Relaxed surfaces of CaGa2Pt4 (I4/mmm)

Miller indices refer to the conventional cell with roughly a = 6.7 Å, c = 5.4 Å. A slab's termination, or an adsorbate's site, needn't be the most stable one. Unless it was free, the lattice is the bulk crystal's, which may come from another functional.

A (312) slab (7 Ca, 14 Ga and 28 Pt atoms), relaxed in r2SCAN with the first 19 atoms held:
49
Lattice="5.4024 0 0 0.2632 13.1768 0 0 0 26.2526" pbc="T T F"
Pt 1.548 10.183 11.186
Ca 0 0 11.48
Ga 1.416 3.294 11.48
Ga 4.249 9.883 11.48
Pt 4.118 2.993 11.773
Pt 4.525 7.248 12.156
Pt 2.426 0.946 12.45
Pt 2.833 5.201 12.833
Ga 0.132 4.9 13.126
Ca 1.548 8.194 13.126
Ga 2.964 11.489 13.126
Pt 0.263 11.188 13.42
Pt 0.407 2.266 13.803
Pt 3.974 9.14 14.096
Pt 4.118 0.219 14.479
Ca 2.833 3.212 14.773
Ga 4.249 6.506 14.773
Ga 1.68 13.095 14.773
Pt 1.548 6.205 15.066
Pt 2.11 1.525 7.858
Pt 5.023 7.854 7.935
Ca 1.936 9.939 7.873
Ga 3.9 12.726 8.104
Ga 1.628 6.48 8.28
Pt 0.905 12.613 8.547
Pt 1.698 4.056 8.827
Pt 4.673 10.438 9.068
Ca 4.261 5.023 9.541
Pt 0.095 2.072 9.553
Pt 3.021 8.101 9.833
Ga 3.081 1.578 10.018
Ga 0.438 8.182 10.169
Pt 3.087 12.251 10.477
Pt 1.286 5.939 10.834
Pt 1.81 10.45 15.418
Pt 5.411 4.138 15.776
Ga 2.657 8.207 16.083
Ga 5.155 1.634 16.234
Pt 5.478 8.288 16.42
Pt 2.738 1.14 16.699
Ca 4.237 11.366 16.712
Pt 3.825 5.951 17.185
Pt 1.397 12.333 17.426
Pt 2.191 3.776 17.705
Ga 1.467 9.909 17.972
Ga 4.598 3.662 18.148
Pt 3.475 8.534 18.318
Pt 0.723 1.687 18.394
Ca 1.16 6.45 18.38

A (110) slab (3 Ca, 6 Ga and 12 Pt atoms), relaxed in r2SCAN with the first 7 atoms held:
21
Lattice="5.2692 0 0 2.6346 4.7165 0 0 0 27.2315" pbc="T T F"
Ca 0 0 12.226
Pt 2.635 1.938 12.226
Pt 5.269 2.779 12.226
Pt 2.635 0 14.164
Ga 1.317 2.358 14.585
Ga 3.952 2.358 14.585
Pt 0 0 15.005
Ca 2.635 0 7.243
Pt 5.269 2.039 7.708
Pt 2.635 2.677 7.708
Pt 0 0 9.453
Ga 1.317 2.358 9.958
Ga 3.952 2.358 9.958
Pt 2.635 0 10.216
Pt 5.269 1.871 16.941
Pt 2.635 2.846 16.941
Ca 2.635 0 16.984
Pt 0 0 19.14
Ga 1.317 2.358 19.162
Ga 3.952 2.358 19.162
Pt 2.635 0 19.701

A (111) slab (12 Ca, 24 Ga and 48 Pt atoms), relaxed in r2SCAN with the first 34 atoms held:
84
Lattice="8.5003 0 0 -1.9677 15.6954 0 0 0 25.5628" pbc="T T F"
Ca 0 0 11.024
Pt 6.959 2.312 11.024
Pt 4.808 5.536 11.024
Ca 3.266 7.848 11.024
Pt 1.725 10.159 11.024
Pt -0.426 13.384 11.024
Pt 2.708 1.806 11.337
Pt 5.975 9.654 11.337
Ga 5.067 0.545 11.903
Ga 2.45 4.468 11.903
Ga -0.167 8.392 11.903
Ga 5.716 12.316 11.903
Pt 4.808 3.207 12.468
Pt -0.426 11.054 12.468
Pt 0.558 2.701 12.781
Ca 7.516 5.013 12.781
Pt 5.975 7.325 12.781
Pt 3.824 10.549 12.781
Ca 2.282 12.861 12.781
Pt 0.741 15.172 12.781
Pt 1.725 6.819 13.095
Pt 4.991 14.667 13.095
Ga 6.7 1.634 13.66
Ga 4.083 5.558 13.66
Ga 1.466 9.482 13.66
Ga -1.151 13.405 13.66
Pt 0.558 0.372 14.225
Pt 3.824 8.22 14.225
Ca 3.266 2.178 14.539
Pt 1.725 4.49 14.539
Pt -0.426 7.715 14.539
Ca 6.533 10.026 14.539
Pt 4.991 12.338 14.539
Pt 2.84 15.562 14.539
Ca 0.304 5.771 7.579
Pt 8.455 0.193 8.065
Pt 1.194 2.799 8.146
Pt 6.47 7.729 8.055
Pt 2.725 7.44 8.214
Ga 7.291 2.318 8.368
Ga 4.733 5.973 8.399
Ga -0.19 13.939 8.387
Ga 2.147 9.907 8.466
Pt 4.59 9.358 8.933
Pt 2.349 0.583 9.008
Ca -1.157 10.861 9.013
Ca 4.344 2.719 9.073
Pt 6.027 13.449 9.143
Pt 6.74 4.595 9.219
Pt 5.993 0.342 9.333
Pt 2.589 4.914 9.287
Pt 0.32 8.383 9.268
Pt 1.557 12.289 9.287
Ga 3.908 11.335 10.124
Ga 1.731 14.705 10.182
Ga 0.515 3.535 10.335
Ga 6.67 7.076 10.344
Pt 0.526 6.062 10.691
Pt 3.941 13.737 10.699
Pt 5.858 4.137 14.864
Pt 0.773 11.812 14.872
Ga 3.129 10.798 15.219
Ga 0.784 14.339 15.228
Ga 8.068 3.169 15.381
Ga 5.891 6.539 15.439
Pt 5.774 1.836 16.23
Pt -0.258 5.585 16.276
Pt 0.978 9.491 16.295
Pt -1.29 12.96 16.276
Pt 3.059 13.279 16.343
Pt 3.772 4.425 16.42
Ca 2.455 7.013 16.55
Ca 5.455 15.155 16.489
Pt 0.917 1.595 16.555
Pt 5.209 8.516 16.629
Ga -0.848 7.967 17.097
Ga 1.489 3.935 17.176
Ga 5.066 11.901 17.164
Ga 2.508 15.556 17.195
Pt 7.074 10.434 17.349
Pt 0.104 15.075 17.417
Pt 3.312 1.986 17.497
Pt 3.328 10.145 17.508
Ca 0.995 12.103 17.984

A (321) slab (6 Ca, 12 Ga and 24 Pt atoms), relaxed in r2SCAN with the first 16 atoms held:
42
Lattice="5.4024 0 0 -1.0217 12.43 0 0 0 25.5708" pbc="T T F"
Pt 1.955 11.176 11.001
Ga 0.132 5.151 11.079
Ca 0 0 11.515
Pt 2.426 1.254 12.029
Ga 4.249 7.279 11.952
Pt 1.548 7.12 12.34
Pt 0.263 9.567 12.435
Pt 0.407 3.002 12.747
Ga 2.964 9.407 12.824
Ca 2.833 4.256 13.261
Ga 1.68 11.535 13.697
Pt -0.144 5.51 13.775
Pt 4.381 11.376 14.086
Pt 4.118 1.393 14.181
Pt 3.24 7.259 14.492
Ga 1.416 1.233 14.57
Ca 3.796 4.093 7.9
Pt 1.266 2.666 8.101
Ga 2.984 10.986 8.636
Pt 0.905 5.177 8.66
Pt 4.998 0.793 8.764
Pt 0.363 11.192 8.82
Ga 2.606 0.885 9.281
Pt 4.543 6.966 9.414
Ca 1.618 8.22 9.53
Pt 4.095 9.445 10.214
Pt 4.24 2.857 10.476
Ga 1.615 3.078 10.477
Pt 2.822 5.334 10.638
Ca 0.218 8.507 15.046
Ga 0.312 3.486 15.407
Pt 2.614 9.879 15.414
Pt 3.307 3.45 15.954
Pt 1.622 5.565 16.181
Ga 4.424 5.691 16.25
Pt 0.503 11.581 16.383
Ca 4.182 0.319 16.916
Pt 1.469 1.785 16.889
Ga 2.81 7.668 17.059
Pt 0.324 7.515 17.62
Pt 4.106 9.694 17.632
Ga 1.397 9.831 17.813
